Relaxed surfaces of Sc5Rh2 (P63/mmc)

Miller indices refer to the conventional cell with roughly a = 8.8 Å, c = 8.4 Å. A slab's termination, or an adsorbate's site, needn't be the most stable one. Unless it was free, the lattice is the bulk crystal's, which may come from another functional.

A (10-11) slab (32 Rh and 80 Sc atoms, net moment 5.7 μB), relaxed in r2SCAN with the first 46 atoms held:
112
Lattice="12.1525 0 0 5.7955 16.3891 0 0 0 26.1763" pbc="T T F"
Sc 3.558 4.243 11.112
Sc 10.93 4.24 11.104
Sc 14.462 7.461 11.112
Sc 7.752 12.434 11.104
Sc 12.532 12.437 11.112
Sc 11.284 15.656 11.112
Sc 10.316 1.139 11.648
Sc 8.386 6.115 11.648
Sc 7.138 9.334 11.648
Sc 5.208 14.31 11.648
Sc 1.168 2.216 11.915
Sc 11.331 7.346 11.915
Sc 10.142 10.41 11.915
Sc 8.152 15.541 11.915
Sc 5.254 6.752 12.152
Sc 14.228 14.946 12.152
Rh 7.244 1.119 12.353
Rh 6.104 4.059 12.353
Rh 4.066 9.313 12.353
Rh 15.078 12.253 12.353
Sc 4.172 1.618 12.85
Sc 13.146 9.813 12.85
Sc 8.693 3.372 13.088
Sc 5.515 11.566 13.088
Sc 13.214 5.125 13.326
Sc 10.035 13.32 13.326
Rh 11.283 2.685 13.823
Rh 10.142 5.625 13.823
Rh 8.104 10.88 13.823
Rh 6.964 13.82 13.823
Sc 8.953 8.187 14.024
Sc 17.927 16.381 14.024
Sc 4.066 4.528 14.261
Sc 2.877 7.592 14.261
Sc 13.04 12.723 14.261
Sc 11.851 15.787 14.261
Sc 9 0.629 14.528
Sc 7.07 5.605 14.528
Sc 5.822 8.823 14.528
Sc 16.044 13.799 14.528
Sc 1.676 2.501 15.065
Sc 6.456 2.504 15.072
Sc 11.898 7.477 15.065
Sc 10.65 10.696 15.065
Sc 15.43 10.699 15.072
Sc 8.72 15.672 15.065
Sc 3.493 1.358 7.587
Sc 6.712 2.606 7.639
Sc 15.653 10.784 7.63
Sc 3.202 6.015 8.399
Sc 12.203 14.101 8.398
Rh 5.569 0.273 8.55
Sc 10.371 2.136 8.638
Rh 4.298 3.555 8.555
Sc 7.257 10.373 8.647
Sc 5.917 13.628 8.618
Sc 9.176 5.414 8.667
Rh 14.495 8.643 8.674
Rh 13.35 11.592 8.671
Sc 12.214 7.095 8.844
Sc 10.634 11.178 8.841
Sc 1.348 3.309 8.954
Sc 9.022 14.864 8.955
Rh 7.25 7.526 9.48
Sc 4.847 8.491 9.549
Sc 15.087 13.401 9.549
Rh 16.246 15.728 9.522
Sc 0.675 0.267 9.553
Sc 8.041 0.275 9.552
Sc 6.137 5.206 9.551
Sc 9.524 8.402 9.684
Rh 8.391 3.25 9.84
Rh 5.249 11.468 9.804
Rh 3.129 1.216 10.16
Rh 12.145 9.424 10.241
Sc 5.809 2.249 10.404
Rh 13.318 5.286 10.407
Rh 10.216 13.267 10.398
Sc 14.906 10.499 10.497
Sc 11.454 4.44 15.679
Rh 3.991 1.671 15.778
Rh 13.043 9.652 15.769
Sc 8.399 12.689 15.772
Rh 2.063 5.515 15.935
Rh 11.078 13.723 16.017
Rh 5.817 11.688 16.336
Rh 8.959 3.471 16.372
Sc 4.684 6.536 16.492
Sc 11.274 1.537 16.628
Sc 9.361 6.447 16.627
Sc 8.071 9.733 16.625
Sc 6.167 14.664 16.624
Sc 13.533 14.671 16.623
Rh 6.958 7.413 16.696
Rh 15.91 15.6 16.654
Sc 5.186 0.074 17.221
Sc 12.86 11.629 17.222
Sc 3.574 3.761 17.336
Sc 14.147 7.844 17.332
Rh 13.01 3.346 17.505
Sc 6.951 4.566 17.529
Rh 11.865 6.295 17.503
Sc 5.032 9.525 17.509
Sc 15.989 12.802 17.539
Sc 8.291 1.311 17.558
Rh 9.909 11.384 17.622
Rh 8.639 14.665 17.626
Sc 2.005 0.838 17.778
Sc 11.006 8.923 17.777
Sc 10.707 4.155 18.546
Sc 7.496 12.333 18.538
Sc 10.715 13.58 18.589

A (20-21) slab (24 Rh and 60 Sc atoms, net moment 3 μB), relaxed in r2SCAN with the first 33 atoms held:
84
Lattice="8.7894 0 0 4.3947 18.4298 0 0 0 25.5909" pbc="T T F"
Sc 6.121 11.233 10.916
Sc 11.458 11.233 10.916
Sc 8.789 15.286 11.062
Sc 1.726 0.909 11.209
Sc 7.063 0.909 11.209
Sc 4.395 5.367 11.538
Sc 2.751 8.114 11.638
Sc 6.038 8.114 11.638
Rh 8.789 12.623 11.854
Sc 8.789 9.787 11.952
Sc 6.121 14.245 12.282
Sc 11.458 14.245 12.282
Rh 4.395 12.327 12.507
Sc 4.395 16.933 12.511
Sc 4.395 0.678 12.795
Rh 2.818 2.964 12.833
Rh 5.972 2.964 12.833
Rh 7.213 16.821 12.758
Rh 10.366 16.821 12.758
Sc 8.789 2.853 13.079
Rh 8.789 7.458 13.084
Sc 1.726 5.54 13.309
Sc 7.063 5.54 13.309
Sc 4.395 9.998 13.639
Rh 4.395 7.162 13.737
Sc 7.146 11.671 13.953
Sc 10.433 11.671 13.953
Sc 8.789 14.418 14.052
Sc 1.726 0.446 14.382
Sc 7.063 0.446 14.382
Sc 4.395 4.499 14.529
Sc 7.063 8.552 14.675
Sc 10.515 8.552 14.675
Sc 2.379 3.819 7.532
Sc 6.411 3.819 7.532
Sc 8.789 8.111 7.829
Sc 2.633 0.417 8.203
Sc 6.157 0.417 8.203
Sc 8.789 15.359 8.153
Rh 8.789 5.095 8.533
Sc 8.789 2.171 8.74
Rh 4.395 4.714 8.837
Sc 2.679 6.658 8.969
Sc 6.111 6.658 8.969
Sc 4.395 9.452 9.001
Sc 8.789 11.776 9.219
Rh 4.395 18.174 9.316
Sc 4.395 13.506 9.419
Rh 7.26 9.201 9.512
Rh 10.319 9.201 9.512
Rh 7.108 13.847 9.657
Rh 10.471 13.847 9.657
Rh 8.789 17.781 9.728
Sc 6.135 16.313 9.907
Sc 11.443 16.313 9.907
Sc 4.395 2.405 10.044
Sc 1.648 4.054 10.54
Sc 7.141 4.054 10.54
Sc 8.789 6.813 10.606
Sc 4.395 12.927 15.014
Sc 6.037 15.718 15.066
Sc 11.541 15.718 15.066
Sc 8.789 17.364 15.511
Sc 1.736 3.465 15.672
Sc 7.053 3.465 15.672
Rh 4.395 2.018 15.824
Rh 2.69 5.943 15.93
Rh 6.1 5.943 15.93
Rh 2.875 10.633 15.942
Rh 5.914 10.633 15.942
Rh 8.789 1.619 16.245
Sc 8.789 6.277 16.189
Sc 4.395 7.927 16.328
Sc 8.789 10.396 16.483
Sc 6.951 13.099 16.751
Sc 10.627 13.099 16.751
Rh 8.789 14.942 16.768
Sc 4.395 17.619 16.901
Rh 4.395 14.942 16.989
Sc 2.66 0.959 17.371
Sc 6.129 0.959 17.371
Sc 4.395 4.437 17.43
Sc 6.957 16.127 18.009
Sc 10.622 16.127 18.009

A (10-10) slab (32 Rh and 80 Sc atoms, net moment 8.9 μB), relaxed in r2SCAN:
112
Lattice="8.3922 0 0 0 17.5788 0 0 0 30.1237" pbc="T T F"
Sc 0.204 0 7.52
Sc 3.992 0 7.52
Sc 2.098 4.318 8.16
Sc 2.098 13.261 8.16
Rh 2.098 1.566 8.602
Rh 2.098 16.012 8.602
Rh 2.098 7.326 8.775
Rh 2.098 10.253 8.775
Sc 4.566 6.289 8.963
Sc 8.023 6.289 8.963
Sc 4.566 11.289 8.963
Sc 8.023 11.289 8.963
Sc 4.661 2.691 9.096
Sc 7.928 2.691 9.096
Sc 4.661 14.887 9.096
Sc 7.928 14.887 9.096
Rh 6.294 0 9.173
Rh 6.294 8.789 9.518
Rh 6.294 4.582 9.807
Rh 6.294 12.997 9.807
Sc 0.437 0 10.54
Sc 3.759 0 10.54
Sc 0.484 8.789 10.584
Sc 3.712 8.789 10.584
Sc 2.098 6.015 10.946
Sc 2.098 11.564 10.946
Sc 2.098 2.752 10.99
Sc 2.098 14.827 10.99
Sc 6.294 7.141 11.537
Sc 6.294 10.438 11.537
Sc 6.294 1.644 11.591
Sc 6.294 15.935 11.591
Sc 4.678 4.405 11.939
Sc 7.91 4.405 11.939
Sc 4.678 13.174 11.939
Sc 7.91 13.174 11.939
Rh 2.098 0 12.563
Rh 2.098 8.789 12.615
Rh 2.098 4.363 13.269
Rh 2.098 13.216 13.269
Sc 0.43 1.733 13.516
Sc 3.767 1.733 13.516
Sc 0.442 7.039 13.536
Sc 3.754 7.039 13.536
Sc 0.442 10.54 13.536
Sc 3.754 10.54 13.536
Sc 0.43 15.846 13.516
Sc 3.767 15.846 13.516
Rh 6.294 2.827 14.119
Rh 6.294 5.961 14.147
Rh 6.294 11.618 14.147
Rh 6.294 14.752 14.119
Sc 6.294 0 14.435
Sc 6.294 8.789 14.422
Sc 0 4.382 15.062
Sc 4.196 4.382 15.062
Sc 0 13.197 15.062
Sc 4.196 13.197 15.062
Sc 2.098 0 15.689
Sc 2.098 8.789 15.701
Rh 2.098 2.827 16.005
Rh 2.098 5.961 15.977
Rh 2.098 11.618 15.977
Rh 2.098 14.752 16.005
Sc 4.626 1.733 16.607
Sc 7.963 1.733 16.607
Sc 4.638 7.039 16.588
Sc 7.95 7.039 16.588
Sc 4.638 10.54 16.588
Sc 7.95 10.54 16.588
Sc 4.626 15.846 16.607
Sc 7.963 15.846 16.607
Rh 6.294 4.363 16.854
Rh 6.294 13.216 16.854
Rh 6.294 8.789 17.509
Rh 6.294 0 17.561
Sc 0.482 4.405 18.185
Sc 3.714 4.405 18.185
Sc 0.482 13.174 18.185
Sc 3.714 13.174 18.185
Sc 2.098 1.644 18.533
Sc 2.098 15.935 18.533
Sc 2.098 7.141 18.587
Sc 2.098 10.438 18.587
Sc 6.294 2.752 19.134
Sc 6.294 14.827 19.134
Sc 6.294 6.015 19.178
Sc 6.294 11.564 19.178
Sc 4.68 8.789 19.54
Sc 7.908 8.789 19.54
Sc 4.633 0 19.584
Sc 7.955 0 19.584
Rh 2.098 4.582 20.317
Rh 2.098 12.997 20.317
Rh 2.098 8.789 20.606
Rh 2.098 0 20.951
Sc 0.465 2.691 21.028
Sc 3.732 2.691 21.028
Sc 0.465 14.887 21.028
Sc 3.732 14.887 21.028
Sc 0.37 6.289 21.16
Sc 3.826 6.289 21.16
Sc 0.37 11.289 21.16
Sc 3.826 11.289 21.16
Rh 6.294 7.326 21.349
Rh 6.294 10.253 21.349
Rh 6.294 1.566 21.522
Rh 6.294 16.012 21.522
Sc 6.294 4.318 21.964
Sc 6.294 13.261 21.964
Sc 4.4 0 22.604
Sc 8.188 0 22.604

A (0001) slab (32 Rh and 80 Sc atoms, net moment 13.7 μB), relaxed in r2SCAN with the first 58 atoms held:
112
Lattice="8.7894 0 0 0 15.2237 0 0 0 31.6844" pbc="T T F"
Sc 0 0 11.646
Sc 4.395 7.612 11.646
Sc 0 3.081 12.091
Sc 1.726 6.071 12.091
Sc 7.063 6.071 12.091
Sc 4.395 10.693 12.091
Sc 2.669 13.683 12.091
Sc 6.121 13.683 12.091
Sc 4.395 0.64 13.744
Rh 1.577 0.91 13.744
Rh 7.213 0.91 13.744
Sc 2.751 3.486 13.744
Sc 6.038 3.486 13.744
Rh 0 5.075 13.744
Rh 4.395 5.791 13.744
Sc 0 8.251 13.744
Rh 2.818 8.522 13.744
Rh 5.972 8.522 13.744
Sc 1.643 11.098 13.744
Sc 7.146 11.098 13.744
Rh 4.395 12.686 13.744
Rh 0 13.403 13.744
Sc 0 3.081 15.398
Sc 1.726 6.071 15.398
Sc 7.063 6.071 15.398
Sc 4.395 10.693 15.398
Sc 2.669 13.683 15.398
Sc 6.121 13.683 15.398
Sc 0 0 15.842
Sc 4.395 7.612 15.842
Sc 2.669 1.541 16.287
Sc 6.121 1.541 16.287
Sc 4.395 4.53 16.287
Sc 1.726 9.153 16.287
Sc 7.063 9.153 16.287
Sc 0 12.142 16.287
Rh 0 1.821 17.94
Rh 4.395 2.537 17.94
Sc 1.643 4.126 17.94
Sc 7.146 4.126 17.94
Rh 2.818 6.701 17.94
Rh 5.972 6.701 17.94
Sc 0 6.972 17.94
Rh 4.395 9.433 17.94
Rh 0 10.149 17.94
Sc 2.751 11.738 17.94
Sc 6.038 11.738 17.94
Rh 1.577 14.313 17.94
Rh 7.213 14.313 17.94
Sc 4.395 14.584 17.94
Sc 2.669 1.541 19.594
Sc 6.121 1.541 19.594
Sc 4.395 4.53 19.594
Sc 1.726 9.153 19.594
Sc 7.063 9.153 19.594
Sc 0 12.142 19.594
Sc 0 0 20.038
Sc 4.395 7.612 20.038
Sc 0 10.754 7.06
Sc 4.395 4.962 8.037
Sc 2.158 1.352 8.062
Sc 6.631 1.352 8.062
Sc 2.561 8.535 8.331
Sc 6.228 8.535 8.331
Sc 0 13.859 8.271
Rh 4.395 2.544 9.064
Rh 0 9.761 9.107
Sc 2.529 11.687 9.336
Sc 6.261 11.687 9.336
Rh 0 1.714 9.543
Sc 1.634 4.082 9.544
Sc 7.155 4.082 9.544
Sc 0 6.971 9.516
Sc 4.395 14.684 9.467
Rh 2.874 6.385 9.694
Rh 5.915 6.385 9.694
Rh 4.395 9.746 9.68
Rh 1.867 14.472 9.729
Rh 6.923 14.472 9.729
Sc 2.74 1.602 11.17
Sc 6.049 1.602 11.17
Sc 4.395 4.414 11.152
Sc 1.651 9.203 11.231
Sc 7.139 9.203 11.231
Sc 0 12.071 11.183
Sc 0 3.198 20.533
Sc 1.654 6.01 20.515
Sc 7.135 6.01 20.515
Sc 4.395 10.765 20.502
Sc 2.744 13.632 20.454
Sc 6.046 13.632 20.454
Rh 1.52 1.227 21.991
Rh 7.269 1.227 21.991
Rh 2.528 8.364 21.956
Rh 6.261 8.364 21.956
Rh 0 13.09 22.005
Sc 2.761 3.53 22.14
Sc 6.029 3.53 22.14
Rh 4.395 5.898 22.142
Sc 4.395 0.641 22.168
Sc 0 8.151 22.218
Sc 1.866 11.148 22.349
Sc 6.924 11.148 22.349
Rh 0 5.068 22.621
Rh 4.395 13.075 22.578
Sc 4.395 8.976 23.414
Sc 1.833 14.3 23.353
Sc 6.956 14.3 23.353
Sc 0 2.65 23.648
Sc 2.237 6.26 23.622
Sc 6.553 6.26 23.622
Sc 4.395 12.082 24.624

A (10-11) slab (16 Rh and 40 Sc atoms, net moment 2.7 μB), relaxed in r2SCAN with the first 23 atoms held:
56
Lattice="8.7894 0 0 4.3947 11.33 0 0 0 25.9384" pbc="T T F"
Sc 4.395 0.394 11.104
Sc 2.669 4.852 11.112
Sc 6.121 4.852 11.112
Sc 6.121 10.03 11.648
Sc 11.458 10.03 11.648
Sc 1.643 1.89 11.915
Sc 7.146 1.89 11.915
Sc 4.395 7.341 12.152
Rh 7.213 7.159 12.353
Rh 10.366 7.159 12.353
Sc 8.789 4.475 12.85
Sc 8.789 9.324 13.088
Sc 4.395 2.843 13.326
Rh 2.818 0.16 13.823
Rh 5.972 0.16 13.823
Sc 4.395 11.308 14.024
Sc 2.751 5.428 14.261
Sc 6.038 5.428 14.261
Sc 6.121 8.619 14.528
Sc 11.458 8.619 14.528
Sc 1.726 2.467 15.065
Sc 7.063 2.467 15.065
Sc 8.789 6.925 15.072
Sc 8.789 3.754 7.546
Sc 8.789 7.209 7.63
Sc 4.395 5.191 8.286
Rh 7.05 5.3 8.531
Rh 10.529 5.3 8.531
Sc 7.049 10.469 8.639
Sc 10.53 10.469 8.639
Sc 2.56 2.483 8.952
Sc 6.229 2.483 8.952
Sc 8.789 0.725 9.548
Rh 4.395 9.509 9.523
Sc 6.146 7.608 9.554
Sc 11.432 7.608 9.554
Rh 8.789 8.99 9.829
Rh 8.789 3.359 10.136
Sc 8.789 6.226 10.405
Rh 4.395 2.974 10.581
Sc 4.395 0.967 15.682
Rh 4.395 3.941 15.942
Rh 8.789 4.306 15.877
Rh 8.789 9.613 16.353
Sc 4.395 6.713 16.512
Sc 6.155 11.077 16.627
Sc 11.424 11.077 16.627
Rh 4.395 9.177 16.687
Sc 2.111 4.747 17.295
Sc 6.678 4.747 17.295
Rh 2.797 2.033 17.486
Rh 5.992 2.033 17.486
Sc 7.031 8.171 17.531
Sc 10.548 8.171 17.531
Sc 8.789 2.178 17.719
Sc 4.395 0.181 18.534

A (21-32) slab (40 Rh and 100 Sc atoms, net moment 5 μB), relaxed in r2SCAN:
140
Lattice="12.1525 0 0 0.5616 19.4712 0 0 0 26.1966" pbc="T T F"
Sc 4.948 0.227 7.496
Sc 0.822 16.74 7.617
Sc 8.643 18.535 7.639
Rh 2.287 14.653 7.774
Rh 11.688 2.101 8
Sc 8.634 6.703 8.045
Sc 5.503 3.581 8.088
Sc 12.084 8.107 8.13
Sc 2.944 6.54 8.337
Sc 6.864 9.774 8.291
Sc 2.618 9.898 8.294
Sc 9.195 11.988 8.347
Sc 4.058 16.722 8.261
Sc 1.619 0.071 8.448
Sc 8.997 2.13 8.374
Sc 7.225 15.314 8.435
Sc 12.06 13.64 8.508
Rh 11.236 18.962 8.454
Rh 6.726 12.57 8.597
Sc 4.363 13.443 8.592
Rh 4.74 8.523 8.732
Rh 12.038 10.751 8.849
Sc 10.222 16.274 8.931
Sc 1.848 3.297 9.007
Sc 10.986 4.44 8.963
Rh 7.801 4.527 8.979
Rh 6.675 1.238 9.123
Sc 5.847 6.397 9.629
Rh 10.797 6.809 9.822
Rh 9.137 13.962 9.94
Sc 9.662 9.128 10.014
Sc 6.515 18.159 9.981
Rh 3.722 4.775 10.064
Sc 4.226 1.498 10.222
Sc 4.888 10.942 10.306
Sc 1.914 12.125 10.282
Sc 2.155 15.242 10.26
Sc 11.485 1.655 10.427
Sc 12.493 17.853 10.497
Sc 9.572 19.085 10.495
Rh 5.092 15.845 10.563
Rh 7.947 11.117 10.69
Rh 1.791 0.906 10.82
Sc 1.106 6.049 10.903
Sc 0.722 9.276 10.895
Rh 8.929 2.76 11.044
Sc 6.288 3.712 10.982
Sc 10.935 11.819 10.957
Sc 6.512 13.593 10.973
Sc 8.638 5.93 11.087
Sc 3.615 8.091 11.052
Sc 3.515 17.989 11.137
Sc 6.835 8.748 11.405
Sc 8.414 16.044 11.421
Sc 11.395 14.877 11.479
Rh 3.965 13.048 11.721
Sc 1.986 3.125 12.206
Sc 6.78 1.038 12.288
Sc 11.049 4.205 12.254
Rh 6.072 6.109 12.444
Sc 10.955 7.497 12.676
Rh 1.204 16.368 12.717
Rh 8.389 18.265 12.738
Sc 3.108 10.621 12.882
Rh 1.959 8.033 13.019
Sc 9.197 10.117 13.031
Sc 8.825 13.321 13.004
Sc 1.278 19.451 13.047
Sc 3.459 5.676 13.098
Sc 6.202 11.372 13.149
Sc 1.498 13.422 13.14
Sc 3.74 15.412 13.098
Sc 5.982 17.402 13.057
Sc 9.874 1.235 13.166
Rh 4.96 3.319 13.177
Sc 10.808 17.503 13.193
Sc 3.81 0.731 13.315
Sc 8.116 3.856 13.521
Rh 11.243 12.559 13.459
Rh 6.276 14.456 13.48
Rh 0.846 5.244 13.752
Sc 8.022 7.148 13.943
Sc 12.291 10.315 13.908
Sc 4.932 8.228 13.991
Rh 3.516 17.776 14.475
Sc 8.237 15.947 14.717
Sc 0.084 2.604 14.791
Sc 11.219 14.78 14.776
Sc 3.304 3.262 15.145
Sc 10.433 5.423 15.11
Sc 3.965 12.835 15.059
Sc 0.631 7.641 15.215
Rh 10.142 8.593 15.152
Sc 0.968 17.231 15.224
Sc 8.698 19.005 15.239
Sc 6.196 2.077 15.301
Sc 5.813 5.304 15.293
Rh 5.128 10.447 15.376
Rh 11.124 0.236 15.507
Rh 2.388 14.979 15.634
Sc 10.061 11.739 15.702
Sc 7.14 12.971 15.699
Sc 7.587 9.697 15.769
Sc 2.031 0.411 15.891
Sc 5.325 15.582 15.937
Sc 5.566 18.699 15.915
Sc 2.692 9.855 15.975
Rh 3.197 6.578 16.133
Sc 9.409 2.224 16.183
Sc 0.965 12.665 16.215
Rh 10.495 16.862 16.256
Rh 8.274 4.544 16.375
Sc 1.071 4.956 16.568
Rh 12.396 10.115 17.073
Rh 11.27 6.825 17.218
Sc 8.085 6.913 17.234
Sc 5.07 8.056 17.19
Rh 7.033 0.602 17.348
Sc 9.41 14.55 17.266
Rh 2.178 2.83 17.464
Sc 3.117 17.381 17.605
Rh 0.754 18.254 17.599
Sc 5.299 11.282 17.749
Rh 8.397 11.862 17.742
Sc 7.572 17.184 17.689
Sc 10.074 9.222 17.822
Sc 12.407 15.51 17.762
Sc 10.438 18.836 17.849
Sc 4.301 1.455 17.903
Sc 0.055 1.578 17.906
Sc 3.974 4.813 17.86
Sc 3.422 14.102 17.936
Sc 6.987 3.245 18.066
Sc 1.416 7.771 18.108
Sc 10.437 4.65 18.152
Rh 7.383 9.251 18.197
Rh 5.194 16.171 18.423
Sc 10.989 12.289 18.557
Sc 6.658 14.084 18.579
Sc 1.971 11.126 18.701

A (11-20) slab (24 Rh and 60 Sc atoms, net moment 7 μB), relaxed in r2SCAN:
84
Lattice="8.3922 0 0 0 15.2237 0 0 0 29.3251" pbc="T T F"
Rh 6.294 6.713 7.863
Rh 2.098 8.511 7.863
Sc 0.411 6.147 8.56
Sc 3.785 6.147 8.56
Sc 4.607 9.077 8.56
Sc 7.981 9.077 8.56
Sc 6.294 4.09 8.762
Sc 2.098 11.133 8.762
Sc 0 0 10.19
Sc 4.196 0 10.19
Rh 2.098 5.118 10.164
Rh 6.294 10.106 10.164
Sc 6.294 6.982 10.335
Sc 2.098 8.241 10.335
Sc 0.452 3.144 10.384
Sc 3.744 3.144 10.384
Sc 4.649 12.079 10.384
Sc 7.94 12.079 10.384
Rh 6.294 1.956 10.515
Rh 2.098 13.268 10.515
Rh 2.098 1.009 11.707
Rh 6.294 14.215 11.707
Sc 6.294 4.142 11.977
Sc 0.466 6.067 12.013
Sc 3.73 6.067 12.013
Sc 4.662 9.156 12.013
Sc 7.926 9.156 12.013
Sc 2.098 11.082 11.977
Sc 4.649 1.525 12.906
Sc 7.94 1.525 12.906
Sc 0.453 13.698 12.906
Sc 3.744 13.698 12.906
Sc 2.098 3.49 13.031
Sc 6.294 11.733 13.031
Rh 6.294 6.705 13.139
Rh 2.098 8.518 13.139
Sc 2.098 0.654 14.663
Rh 6.294 2.513 14.663
Sc 4.628 4.512 14.663
Sc 7.96 4.512 14.663
Rh 2.098 5.793 14.663
Sc 0 7.612 14.663
Sc 4.196 7.612 14.663
Rh 6.294 9.431 14.663
Sc 0.432 10.712 14.663
Sc 3.764 10.712 14.663
Rh 2.098 12.711 14.663
Sc 6.294 14.569 14.663
Rh 6.294 6.705 16.186
Rh 2.098 8.518 16.186
Sc 2.098 3.49 16.294
Sc 6.294 11.733 16.294
Sc 4.649 1.525 16.419
Sc 7.94 1.525 16.419
Sc 0.453 13.698 16.419
Sc 3.744 13.698 16.419
Sc 6.294 4.142 17.348
Sc 0.466 6.067 17.312
Sc 3.73 6.067 17.312
Sc 4.662 9.156 17.312
Sc 7.926 9.156 17.312
Sc 2.098 11.082 17.348
Rh 2.098 1.009 17.618
Rh 6.294 14.215 17.618
Rh 6.294 1.956 18.81
Rh 2.098 13.268 18.81
Sc 0.452 3.144 18.941
Sc 3.744 3.144 18.941
Sc 4.649 12.079 18.941
Sc 7.94 12.079 18.941
Sc 6.294 6.982 18.99
Sc 2.098 8.241 18.99
Sc 0 0 19.135
Sc 4.196 0 19.135
Rh 2.098 5.118 19.161
Rh 6.294 10.106 19.161
Sc 6.294 4.09 20.563
Sc 2.098 11.133 20.563
Sc 0.411 6.147 20.765
Sc 3.785 6.147 20.765
Sc 4.607 9.077 20.765
Sc 7.981 9.077 20.765
Rh 6.294 6.713 21.462
Rh 2.098 8.511 21.462

A (10-12) slab (24 Rh and 60 Sc atoms, net moment 5.7 μB), relaxed in r2SCAN:
84
Lattice="8.7894 0 0 0 17.3836 0 0 0 25.8448" pbc="T T F"
Sc 0 15.917 7.364
Sc 4.395 0.227 7.697
Rh 1.665 0.33 8.204
Rh 7.125 0.33 8.204
Sc 2.75 2.892 8.19
Sc 6.039 2.892 8.19
Rh 0 7.178 8.412
Sc 0 4.753 8.5
Rh 4.395 8.23 8.569
Sc 1.697 12.259 9.003
Sc 7.092 12.259 9.003
Sc 2.755 6.089 9.248
Sc 6.034 6.089 9.248
Sc 2.734 15.297 9.173
Sc 6.055 15.297 9.173
Sc 4.395 10.832 9.428
Rh 0 14.114 9.374
Sc 1.695 9.045 9.489
Sc 7.095 9.045 9.489
Sc 0 1.897 9.596
Rh 4.395 13.42 10.305
Sc 2.751 0.777 10.49
Sc 6.039 0.777 10.49
Rh 1.639 3.828 10.486
Rh 7.151 3.828 10.486
Sc 0 16.377 10.511
Sc 4.395 3.586 10.787
Sc 0 6.653 10.908
Sc 4.395 8.199 11.026
Rh 2.709 11.008 11.404
Rh 6.081 11.008 11.404
Sc 0 11.09 11.377
Sc 1.666 13.854 11.748
Sc 7.123 13.854 11.748
Sc 4.395 15.618 11.925
Rh 0 1.45 12.191
Rh 4.395 0.846 12.426
Sc 2.611 5.65 12.495
Sc 6.179 5.65 12.495
Sc 1.645 8.712 12.665
Sc 7.144 8.712 12.665
Sc 0 4.051 12.922
Sc 4.395 12.743 12.922
Sc 1.645 16.774 13.18
Sc 7.144 16.774 13.18
Sc 2.611 2.453 13.349
Sc 6.179 2.453 13.349
Rh 4.395 7.257 13.419
Rh 0 6.653 13.654
Sc 4.395 9.869 13.92
Sc 1.666 11.633 14.096
Sc 7.123 11.633 14.096
Rh 2.709 14.479 14.441
Rh 6.081 14.479 14.441
Sc 0 14.397 14.468
Sc 4.395 17.287 14.819
Sc 0 1.449 14.937
Sc 4.395 4.517 15.058
Sc 0 9.109 15.334
Rh 1.639 4.275 15.359
Rh 7.151 4.275 15.359
Sc 2.751 7.326 15.355
Sc 6.039 7.326 15.355
Rh 4.395 12.066 15.54
Sc 0 6.206 16.249
Sc 4.395 14.654 16.416
Sc 1.695 16.442 16.356
Sc 7.095 16.442 16.356
Rh 0 11.372 16.471
Sc 2.755 2.014 16.597
Sc 6.034 2.014 16.597
Sc 2.734 10.189 16.672
Sc 6.055 10.189 16.672
Sc 1.697 13.227 16.842
Sc 7.092 13.227 16.842
Sc 0 3.35 17.345
Rh 4.395 17.257 17.276
Rh 0 0.925 17.432
Rh 1.665 7.773 17.641
Rh 7.125 7.773 17.641
Sc 2.75 5.211 17.655
Sc 6.039 5.211 17.655
Sc 4.395 7.876 18.148
Sc 0 9.57 18.481
